Relaxed crystal structures

Y4Al4O11 (P1), relaxed in r2SCAN+rVV10:
{"group": "P1", "cell": {"a": 5.173, "b": 5.289, "c": 7.362, "alpha": 89.95, "beta": 89.92, "gamma": 89.78}, "sites": [["Y", "1a", 0, 0, 0], ["Y", "1a", 0.0216, 0.0994, 0.5], ["Y", "1a", 0.4961, 0.5978, 0.5044], ["Y", "1a", 0.5221, 0.5003, 0.0022], ["Al", "1a", 0.0104, 0.5503, 0.2511], ["Al", "1a", 0.0116, 0.548, 0.7505], ["Al", "1a", 0.5105, 0.0494, 0.751], ["Al", "1a", 0.5111, 0.0497, 0.2517], ["O", "1a", 0.0935, 0.5689, 0.0003], ["O", "1a", 0.2197, 0.8411, 0.2937], ["O", "1a", 0.219, 0.8416, 0.7075], ["O", "1a", 0.3031, 0.3421, 0.2964], ["O", "1a", 0.4272, 0.0724, 0.0001], ["O", "1a", 0.5899, 0.0322, 0.502], ["O", "1a", 0.7181, 0.7577, 0.7942], ["O", "1a", 0.7198, 0.7598, 0.2064], ["O", "1a", 0.8012, 0.2586, 0.7931], ["O", "1a", 0.8035, 0.2578, 0.2071], ["O", "1a", 0.9276, 0.5309, 0.5007]]}

Y4Ga4O11 (P1), relaxed in r2SCAN+rVV10:
{"group": "P1", "cell": {"a": 5.211, "b": 5.561, "c": 7.566, "alpha": 90.19, "beta": 89.19, "gamma": 88.68}, "sites": [["Y", "1a", 0, 0, 0], ["Y", "1a", 0.0247, 0.1452, 0.5024], ["Y", "1a", 0.4981, 0.6523, 0.5062], ["Y", "1a", 0.5504, 0.5084, 0.0086], ["Ga", "1a", 0.0201, 0.5767, 0.2569], ["Ga", "1a", 0.0607, 0.5481, 0.7523], ["Ga", "1a", 0.5235, 0.0598, 0.7621], ["Ga", "1a", 0.5149, 0.0793, 0.2554], ["O", "1a", 0.1289, 0.6088, 0.0118], ["O", "1a", 0.214, 0.8798, 0.3125], ["O", "1a", 0.212, 0.9012, 0.7065], ["O", "1a", 0.3242, 0.3792, 0.3195], ["O", "1a", 0.4071, 0.1169, 0.0063], ["O", "1a", 0.6152, 0.0468, 0.5074], ["O", "1a", 0.7186, 0.7617, 0.8066], ["O", "1a", 0.7114, 0.7773, 0.1998], ["O", "1a", 0.808, 0.2682, 0.8072], ["O", "1a", 0.8241, 0.2701, 0.1977], ["O", "1a", 0.9011, 0.543, 0.497]]}

Y4In4O11 (P1), relaxed in r2SCAN+rVV10:
{"group": "P1", "cell": {"a": 5.435, "b": 5.757, "c": 8.121, "alpha": 90.16, "beta": 90.42, "gamma": 86.83}, "sites": [["Y", "1a", 0, 0, 0], ["Y", "1a", 0.0295, 0.1254, 0.5016], ["Y", "1a", 0.5097, 0.6557, 0.5263], ["Y", "1a", 0.5747, 0.5199, 0.0048], ["In", "1a", 0.0392, 0.5685, 0.2616], ["In", "1a", 0.0645, 0.5426, 0.7576], ["In", "1a", 0.4972, 0.1097, 0.7548], ["In", "1a", 0.5217, 0.08, 0.2568], ["O", "1a", 0.1793, 0.6374, 0.0139], ["O", "1a", 0.2285, 0.8707, 0.3389], ["O", "1a", 0.2084, 0.8829, 0.6914], ["O", "1a", 0.3386, 0.3743, 0.368], ["O", "1a", 0.3761, 0.1506, 0.0141], ["O", "1a", 0.658, 0.0085, 0.5078], ["O", "1a", 0.7133, 0.7611, 0.8149], ["O", "1a", 0.7315, 0.7776, 0.174], ["O", "1a", 0.8271, 0.2681, 0.8317], ["O", "1a", 0.843, 0.2658, 0.1855], ["O", "1a", 0.8838, 0.5035, 0.5073]]}

Sc4Ga4O11 (P1), relaxed in r2SCAN+rVV10:
{"group": "P1", "cell": {"a": 4.97, "b": 5.346, "c": 7.454, "alpha": 90.27, "beta": 89.28, "gamma": 88.28}, "sites": [["Sc", "1a", 0, 0, 0], ["Sc", "1a", 0.0359, 0.152, 0.5077], ["Sc", "1a", 0.4946, 0.6616, 0.5148], ["Sc", "1a", 0.5677, 0.51, 0.0059], ["Ga", "1a", 0.0258, 0.5793, 0.2603], ["Ga", "1a", 0.0677, 0.5527, 0.7553], ["Ga", "1a", 0.5227, 0.0746, 0.763], ["Ga", "1a", 0.5207, 0.0832, 0.258], ["O", "1a", 0.1712, 0.6361, 0.0143], ["O", "1a", 0.2139, 0.8849, 0.335], ["O", "1a", 0.2062, 0.908, 0.6984], ["O", "1a", 0.3321, 0.3838, 0.3474], ["O", "1a", 0.3812, 0.1439, 0.0093], ["O", "1a", 0.6532, 0.026, 0.5093], ["O", "1a", 0.7174, 0.7583, 0.8187], ["O", "1a", 0.7151, 0.7775, 0.1815], ["O", "1a", 0.8268, 0.2676, 0.8235], ["O", "1a", 0.8369, 0.2707, 0.1823], ["O", "1a", 0.8719, 0.5212, 0.5001]]}

Sc4Al4O11 (P1), relaxed in r2SCAN+rVV10:
{"group": "P1", "cell": {"a": 4.919, "b": 5.217, "c": 7.161, "alpha": 90.03, "beta": 90.06, "gamma": 89.78}, "sites": [["Sc", "1a", 0, 0, 0], ["Sc", "1a", 0.0403, 0.1419, 0.4977], ["Sc", "1a", 0.4955, 0.6416, 0.5044], ["Sc", "1a", 0.5426, 0.502, -0.0018], ["Al", "1a", 0.0197, 0.572, 0.2498], ["Al", "1a", 0.0222, 0.5696, 0.7479], ["Al", "1a", 0.521, 0.069, 0.7494], ["Al", "1a", 0.5202, 0.0717, 0.2503], ["O", "1a", 0.1401, 0.6134, -0.0018], ["O", "1a", 0.212, 0.8762, 0.3081], ["O", "1a", 0.2112, 0.8779, 0.6892], ["O", "1a", 0.3274, 0.3758, 0.3162], ["O", "1a", 0.3989, 0.1181, -0.0028], ["O", "1a", 0.6348, 0.0311, 0.5005], ["O", "1a", 0.7095, 0.7632, 0.8072], ["O", "1a", 0.7136, 0.7697, 0.1855], ["O", "1a", 0.83, 0.2648, 0.8081], ["O", "1a", 0.8285, 0.2669, 0.1878], ["O", "1a", 0.8999, 0.5299, 0.499]]}

Ca4Ge4O11 (P1), relaxed in r2SCAN+rVV10:
{"group": "P1", "cell": {"a": 5.23, "b": 5.344, "c": 7.613, "alpha": 90.37, "beta": 89.07, "gamma": 88.65}, "sites": [["Ca", "1a", 0, 0, 0], ["Ca", "1a", 0.0043, 0.0826, 0.4882], ["Ca", "1a", 0.4975, 0.5834, 0.4908], ["Ca", "1a", 0.5235, 0.498, 0.0104], ["Ge", "1a", 0.0063, 0.5447, 0.2486], ["Ge", "1a", 0.0269, 0.5257, 0.7457], ["Ge", "1a", 0.5268, 0.0116, 0.7547], ["Ge", "1a", 0.5041, 0.0432, 0.2491], ["O", "1a", 0.0753, 0.5498, 0.0116], ["O", "1a", 0.2212, 0.8335, 0.2849], ["O", "1a", 0.2163, 0.8896, 0.72], ["O", "1a", 0.2957, 0.3292, 0.2901], ["O", "1a", 0.4368, 0.0567, 0.0004], ["O", "1a", 0.5676, 0.0373, 0.5017], ["O", "1a", 0.7252, 0.7332, 0.7842], ["O", "1a", 0.7135, 0.7594, 0.2118], ["O", "1a", 0.757, 0.2521, 0.7819], ["O", "1a", 0.791, 0.2519, 0.2137], ["O", "1a", 0.9308, 0.5422, 0.4836]]}
